Relaxed surfaces of InAu3Ag3 (Cm)

Miller indices refer to the conventional cell with roughly a = 9.3 Å, b = 4.2 Å, c = 6.6 Å, beta = 98.1°. A slab's termination, or an adsorbate's site, needn't be the most stable one. Unless it was free, the lattice is the bulk crystal's, which may come from another functional.

A (31-1) slab (15 Ag, 15 Au and 5 In atoms), relaxed in r2SCAN with the first 7 atoms held:
35
Lattice="7.7038 0 0 -3.7829 6.8023 0 0 0 24.027" pbc="T T F"
Ag 5.943 0.312 12.038
Au 1.043 1.335 11.989
Au 3.803 2.285 12.018
In -1.167 3.256 12.007
Ag 1.624 4.227 12.022
Au 4.37 5.204 12.007
Ag -0.535 6.2 11.992
In 5.098 3.548 7.02
Ag 4.553 0.616 7.231
Au -0.394 1.643 7.234
Au 2.352 2.58 7.248
Ag 0.176 4.532 7.241
Au 2.939 5.474 7.239
Ag -2.012 6.533 7.172
In 7.695 0.002 9.608
Ag 2.798 0.965 9.607
Au 5.524 1.984 9.624
Ag 0.624 2.964 9.619
Au -1.6 4.876 9.567
Au 1.174 5.841 9.635
Ag 3.336 3.858 9.661
Ag 4.241 0.661 14.4
Au -0.689 1.673 14.401
Ag 2.069 2.66 14.374
Ag 4.782 3.555 14.427
Au -0.12 4.562 14.374
Au 2.621 5.533 14.437
In -2.341 6.505 14.412
Au 2.465 1.049 16.766
Au 5.228 1.958 16.786
Ag 3.073 3.891 16.801
Au -1.917 4.929 16.795
Ag 0.853 5.888 16.792
Ag 7.396 0.012 16.852
In 0.202 2.948 16.991

A (112) slab (15 Ag, 15 Au and 5 In atoms), relaxed in r2SCAN with the first 7 atoms held:
35
Lattice="5.0227 0 0 2.5392 10.4033 0 0 0 24.0707" pbc="T T F"
Ag 0.777 1.487 12.043
Au 3.289 2.975 12.042
Ag 5.813 4.424 12.003
Au 3.282 5.948 12.032
In 5.793 7.427 12.02
Au 3.276 8.941 12.048
Ag 3.262 0.034 12.068
In 1.759 2.971 6.99
Au 4.283 1.476 7.224
Ag 4.32 10.361 7.164
Au 4.245 4.449 7.291
Ag 1.751 5.95 7.262
Ag 4.276 7.408 7.276
Au 6.825 8.909 7.283
In 5 0.024 9.614
Au 2.468 1.527 9.64
Ag 2.534 7.378 9.619
Ag 5.015 2.995 9.68
Ag 2.513 4.43 9.651
Au 5.05 5.939 9.651
Au 5.014 8.937 9.654
Au 1.553 0.037 14.443
Ag 4.066 1.456 14.396
Au 1.561 2.945 14.434
In 4.046 4.451 14.43
Au 1.519 5.936 14.424
Ag 4.074 7.488 14.441
Ag 6.577 8.942 14.429
Au 4.784 3.001 16.815
Ag 4.825 5.985 16.838
Au 2.331 7.469 16.768
Ag 4.832 8.917 16.829
Au 7.328 10.398 16.824
Ag 2.302 4.53 16.883
In 2.275 1.495 17.03

A (001) slab (12 Ag, 12 Au and 4 In atoms), relaxed in r2SCAN with the first 10 atoms held:
28
Lattice="5.0227 0 0 -1.5032 7.6369 0 0 0 27.4848" pbc="T T F"
Ag 0.79 1.951 11.84
Ag 2.55 5.769 11.84
Au 3.282 3.117 12.822
Au 0.019 6.935 12.822
In 4.033 0.456 13.742
In 0.77 4.274 13.742
Au 1.516 1.616 14.716
Au 3.276 5.434 14.716
Ag 4.042 2.767 15.673
Ag 0.779 6.585 15.673
In 4.955 0.042 7.342
Au 2.454 1.103 8.26
Au -0.886 5.103 8.355
Ag -0.028 2.425 9.012
Ag 1.647 6.071 9.094
Ag 2.495 3.43 9.954
Ag -0.73 7.324 10.129
Au 3.329 0.805 10.979
Au 0.047 4.567 10.975
Ag 4.802 0.134 16.547
Ag 1.521 3.911 16.561
Au -0.942 5.029 17.417
Au 2.345 1.283 17.554
Ag -0.196 2.293 18.521
Ag 1.698 6.304 18.455
Au -0.799 7.316 19.188
Au 2.3 3.595 19.266
In -0.192 4.713 20.157

A (111) slab (12 Ag, 12 Au and 4 In atoms), relaxed in r2SCAN with the first 10 atoms held:
28
Lattice="5.0227 0 0 0.7795 7.8127 0 0 0 26.7322" pbc="T T F"
Au 2.496 1.437 11.308
In 5.793 7.8 11.748
Au 3.282 6.397 12.214
Ag 0.79 4.937 12.654
Au 3.289 3.57 13.137
Ag 0.777 2.155 13.595
Ag 3.262 0.78 14.066
Au 1.516 7.162 14.506
In 4.033 5.713 14.945
Au 1.522 4.31 15.411
Ag 4.21 6.085 7.439
Ag 1.69 4.738 7.825
Au 4.187 3.377 8.147
In 1.697 1.907 8.291
Au 4.197 0.623 8.864
Ag 2.471 7.051 9.403
Au 5.063 5.659 10.021
Ag 2.545 4.212 10.462
Ag 5.034 2.812 10.858
Ag 4.05 2.909 15.869
Au 1.536 1.527 16.287
Ag 4.014 0.088 16.669
Ag 2.366 6.442 17.284
Au 4.82 5.031 17.895
In 2.29 3.709 18.363
Au 4.801 2.277 18.619
Ag 2.289 0.869 18.975
Au 5.574 7.374 19.208
